Relaxed structures: Cmcm BaPdS2(010) on Fm-3m NaCl(110)

3 cells of BaPdS2(010) on 5 of NaCl(110), with [001] along [001]; the film is strained by −0.9% and −3.5% in the plane and +1.7% along its normal. The learned potential PET-MAD placed the film on the substrate, for up to three pairs of terminations. DFT then relaxed up to 6 Å on each side of the interface, with the rest of the substrate held and the rest of the film rigid, and the same atoms of each slab alone.

The interface (30 Ba, 50 Cl, 50 Na, 30 Pd and 60 S atoms), relaxed in r2SCAN+rVV10:
220
Lattice="0 5.5514 0 -19.6273 0 0 0 0 60.48" pbc="T T F"
Cl -17.66 0 7.844
Cl -13.734 0 7.844
Cl -9.809 0 7.844
Cl -5.883 0 7.844
Cl -1.958 0 7.844
Na -17.669 2.779 8.043
Na -13.744 2.779 8.043
Na -9.818 2.779 8.043
Na -5.893 2.779 8.043
Na -1.967 2.779 8.043
Na -19.621 0.002 9.762
Na -15.696 0.002 9.762
Na -11.77 0.002 9.762
Na -7.845 0.002 9.762
Na -3.919 0.002 9.762
Cl -15.703 2.776 9.857
Cl -11.778 2.776 9.857
Cl -7.852 2.776 9.857
Cl -3.927 2.776 9.857
Cl -0.001 2.776 9.857
Cl -17.663 0 11.782
Cl -13.738 0 11.782
Cl -9.813 0 11.782
Cl -5.887 0 11.782
Cl -1.962 0 11.782
Na -17.668 2.776 11.83
Na -13.742 2.776 11.83
Na -9.817 2.776 11.83
Na -5.891 2.776 11.83
Na -1.966 2.776 11.83
Na -15.702 0 13.765
Na -11.776 0 13.765
Na -7.851 0 13.765
Na -3.925 0 13.765
Na 0 0 13.765
Cl -15.702 2.776 13.765
Cl -11.776 2.776 13.765
Cl -7.851 2.776 13.765
Cl -3.925 2.776 13.765
Cl 0 2.776 13.765
Cl -17.665 0 15.727
Cl -13.739 0 15.727
Cl -9.814 0 15.727
Cl -5.888 0 15.727
Cl -1.963 0 15.727
Na -17.665 2.776 15.727
Na -13.739 2.776 15.727
Na -9.814 2.776 15.727
Na -5.888 2.776 15.727
Na -1.963 2.776 15.727
Na -15.702 0 17.69
Na -11.776 0 17.69
Na -7.851 0 17.69
Na -3.925 0 17.69
Na 0 0 17.69
Cl -15.702 2.776 17.69
Cl -11.776 2.776 17.69
Cl -7.851 2.776 17.69
Cl -3.925 2.776 17.69
Cl 0 2.776 17.69
Cl -17.665 0 19.653
Cl -13.739 0 19.653
Cl -9.814 0 19.653
Cl -5.888 0 19.653
Cl -1.963 0 19.653
Na -17.665 2.776 19.653
Na -13.739 2.776 19.653
Na -9.814 2.776 19.653
Na -5.888 2.776 19.653
Na -1.963 2.776 19.653
Na -11.832 0.005 21.623
Na -7.794 0.005 21.622
Na 0.001 0.004 21.641
Cl -15.674 2.781 21.613
Cl -11.813 2.78 21.591
Cl -7.813 2.78 21.59
Cl -3.952 2.78 21.611
Cl 0.001 2.78 21.623
Na -15.669 0.005 21.655
Na -3.958 0.005 21.652
Na -9.811 2.785 23.431
Cl -9.812 0.01 23.492
Cl -2.015 0.009 23.649
Na -17.509 2.785 23.584
Na -13.773 2.785 23.622
Na -5.853 2.785 23.62
Na -2.116 2.785 23.579
Cl -17.611 0.009 23.653
Cl -13.757 0.01 23.732
Cl -5.867 0.009 23.73
Cl -0.001 2.789 25.21
Na -0.003 0.014 25.441
Cl -11.684 2.789 25.363
Cl -7.938 2.788 25.366
Na -11.595 0.014 25.49
Na -8.025 0.013 25.49
Cl -15.608 2.788 25.691
Cl -4.014 2.788 25.687
Na -15.926 0.013 25.902
Na -3.693 0.013 25.899
Ba -6.388 2.792 27.949
Ba -13.223 2.792 27.951
Ba -19.614 2.792 28.148
S -17.902 0.017 28.327
S -11.384 0.018 28.343
S -8.225 0.017 28.343
S -1.707 0.017 28.321
S -14.778 0.016 28.481
S -4.831 0.017 28.48
Pd -9.804 1.406 29.418
Pd -9.805 4.18 29.419
Pd -16.364 1.403 29.514
Pd -3.243 1.403 29.511
Pd -16.365 4.182 29.514
Pd -3.243 4.182 29.511
S -11.382 2.793 30.515
S -8.226 2.794 30.514
S -17.926 2.792 30.639
S -14.805 2.793 30.606
S -4.803 2.792 30.604
S -1.682 2.794 30.635
Ba -19.619 0.017 31.131
Ba -13.02 0.018 31.113
Ba -6.588 0.017 31.112
Ba -16.346 2.793 33.294
Ba -9.803 2.793 33.294
Ba -3.261 2.793 33.294
S -18.024 0.005 33.874
S -14.669 0.033 33.875
S -11.482 0.005 33.874
S -8.126 0.033 33.875
S -4.939 0.005 33.874
S -1.584 0.033 33.875
Pd -19.616 1.403 34.935
Pd -13.074 1.403 34.935
Pd -6.532 1.403 34.935
Pd -19.617 4.178 34.926
Pd -13.074 4.178 34.926
Pd -6.532 4.178 34.926
S -18.023 2.777 35.985
S -14.67 2.81 35.985
S -11.481 2.777 35.985
S -8.128 2.81 35.985
S -4.938 2.777 35.985
S -1.586 2.81 35.985
Ba -16.346 0.018 36.566
Ba -9.803 0.018 36.566
Ba -3.261 0.018 36.566
Ba -19.617 2.793 38.716
Ba -13.074 2.793 38.716
Ba -6.532 2.793 38.716
S -17.94 0.033 39.297
S -14.753 0.005 39.296
S -11.398 0.033 39.297
S -8.211 0.005 39.296
S -4.855 0.033 39.297
S -1.668 0.005 39.296
Pd -16.345 4.178 40.348
Pd -9.803 4.178 40.348
Pd -3.26 4.178 40.348
Pd -16.345 1.403 40.356
Pd -9.803 1.403 40.356
Pd -3.26 1.403 40.356
S -17.942 2.81 41.407
S -14.752 2.777 41.407
S -11.399 2.81 41.407
S -8.209 2.777 41.407
S -4.857 2.81 41.407
S -1.667 2.777 41.407
Ba -19.617 0.018 41.988
Ba -13.074 0.018 41.988
Ba -6.532 0.018 41.988
Ba -16.346 2.793 44.138
Ba -9.803 2.793 44.138
Ba -3.261 2.793 44.138
S -18.024 0.005 44.718
S -14.669 0.033 44.719
S -11.482 0.005 44.718
S -8.126 0.033 44.719
S -4.939 0.005 44.718
S -1.584 0.033 44.719
Pd -19.616 1.403 45.778
Pd -13.074 1.403 45.778
Pd -6.532 1.403 45.778
Pd -19.617 4.178 45.769
Pd -13.074 4.178 45.769
Pd -6.532 4.178 45.769
S -18.023 2.777 46.829
S -14.67 2.81 46.829
S -11.481 2.777 46.829
S -8.128 2.81 46.829
S -4.938 2.777 46.829
S -1.586 2.81 46.829
Ba -16.346 0.018 47.41
Ba -9.803 0.018 47.41
Ba -3.261 0.018 47.41
Ba -19.614 2.787 49.558
Ba -13.072 2.787 49.558
Ba -6.529 2.787 49.558
S -17.94 0.016 50.126
S -14.756 0.019 50.128
S -11.398 0.016 50.126
S -8.213 0.019 50.128
S -4.855 0.016 50.126
S -1.671 0.019 50.128
Pd -16.348 1.407 51.228
Pd -9.806 1.407 51.228
Pd -3.263 1.407 51.228
Pd -16.348 4.175 51.223
Pd -9.806 4.175 51.223
Pd -3.264 4.175 51.223
S -17.936 2.792 52.306
S -14.763 2.794 52.306
S -11.393 2.792 52.306
S -8.22 2.794 52.306
S -4.851 2.792 52.306
S -1.678 2.794 52.306
Ba -19.621 0.014 52.647
Ba -13.078 0.014 52.647
Ba -6.536 0.014 52.647

The strained slab of Cmcm BaPdS2(010) alone (30 Ba, 30 Pd and 60 S atoms), relaxed in r2SCAN+rVV10:
120
Lattice="0 5.5514 0 -19.6273 0 0 0 0 38.4" pbc="T T F"
Ba -19.616 2.806 6.913
Ba -13.074 2.806 6.913
Ba -6.532 2.806 6.913
S -17.916 0.031 7.257
S -14.776 0.031 7.255
S -11.373 0.033 7.258
S -8.234 0.032 7.257
S -4.831 0.032 7.257
S -1.691 0.031 7.255
Pd -16.345 1.417 8.335
Pd -9.802 1.418 8.336
Pd -3.26 1.417 8.335
Pd -16.345 4.196 8.334
Pd -9.803 4.197 8.335
Pd -3.26 4.197 8.334
S -17.927 2.806 9.425
S -14.763 2.807 9.424
S -11.385 2.808 9.425
S -8.22 2.809 9.425
S -4.843 2.807 9.425
S -1.678 2.808 9.424
Ba -19.617 0.03 9.98
Ba -13.075 0.03 9.98
Ba -6.532 0.03 9.98
Ba -16.346 2.808 12.143
Ba -9.803 2.808 12.143
Ba -3.261 2.808 12.143
S -18.024 0.02 12.724
S -14.669 0.048 12.725
S -11.482 0.02 12.724
S -8.126 0.048 12.725
S -4.939 0.02 12.724
S -1.584 0.048 12.725
Pd -19.616 1.418 13.784
Pd -13.074 1.418 13.784
Pd -6.532 1.418 13.784
Pd -19.617 4.193 13.775
Pd -13.074 4.193 13.775
Pd -6.532 4.193 13.775
S -18.023 2.792 14.834
S -14.67 2.825 14.835
S -11.481 2.792 14.834
S -8.128 2.825 14.835
S -4.938 2.792 14.834
S -1.586 2.825 14.835
Ba -16.346 0.033 15.416
Ba -9.803 0.033 15.416
Ba -3.261 0.033 15.416
Ba -19.617 2.808 17.565
Ba -13.074 2.808 17.565
Ba -6.532 2.808 17.565
S -17.94 0.048 18.146
S -14.753 0.02 18.145
S -11.398 0.048 18.146
S -8.211 0.02 18.145
S -4.855 0.048 18.146
S -1.668 0.02 18.145
Pd -16.345 1.418 19.206
Pd -9.803 1.418 19.206
Pd -3.26 1.418 19.206
Pd -16.345 4.193 19.197
Pd -9.803 4.193 19.197
Pd -3.26 4.193 19.197
S -17.942 2.825 20.256
S -14.752 2.792 20.256
S -11.399 2.825 20.256
S -8.209 2.792 20.256
S -4.857 2.825 20.256
S -1.667 2.792 20.256
Ba -19.617 0.033 20.837
Ba -13.074 0.033 20.837
Ba -6.532 0.033 20.837
Ba -16.346 2.808 22.987
Ba -9.803 2.808 22.987
Ba -3.261 2.808 22.987
S -18.024 0.02 23.567
S -14.669 0.048 23.568
S -11.482 0.02 23.567
S -8.126 0.048 23.568
S -4.939 0.02 23.567
S -1.584 0.048 23.568
Pd -19.616 1.418 24.628
Pd -13.074 1.418 24.628
Pd -6.532 1.418 24.628
Pd -19.617 4.193 24.619
Pd -13.074 4.193 24.619
Pd -6.532 4.193 24.619
S -18.023 2.792 25.678
S -14.67 2.825 25.678
S -11.481 2.792 25.678
S -8.128 2.825 25.678
S -4.938 2.792 25.678
S -1.586 2.825 25.678
Ba -16.346 0.033 26.259
Ba -9.803 0.033 26.259
Ba -3.261 0.033 26.259
Ba -19.614 2.802 28.408
Ba -13.072 2.802 28.408
Ba -6.529 2.802 28.408
S -17.94 0.031 28.975
S -14.756 0.034 28.977
S -11.398 0.031 28.975
S -8.213 0.034 28.977
S -4.855 0.031 28.975
S -1.671 0.034 28.977
Pd -16.348 1.422 30.077
Pd -9.806 1.422 30.077
Pd -3.263 1.422 30.077
Pd -16.348 4.19 30.072
Pd -9.806 4.19 30.072
Pd -3.264 4.19 30.072
S -17.936 2.807 31.155
S -14.763 2.808 31.155
S -11.393 2.807 31.155
S -8.22 2.808 31.155
S -4.851 2.807 31.155
S -1.678 2.808 31.155
Ba -19.621 0.029 31.496
Ba -13.078 0.029 31.496
Ba -6.536 0.029 31.496
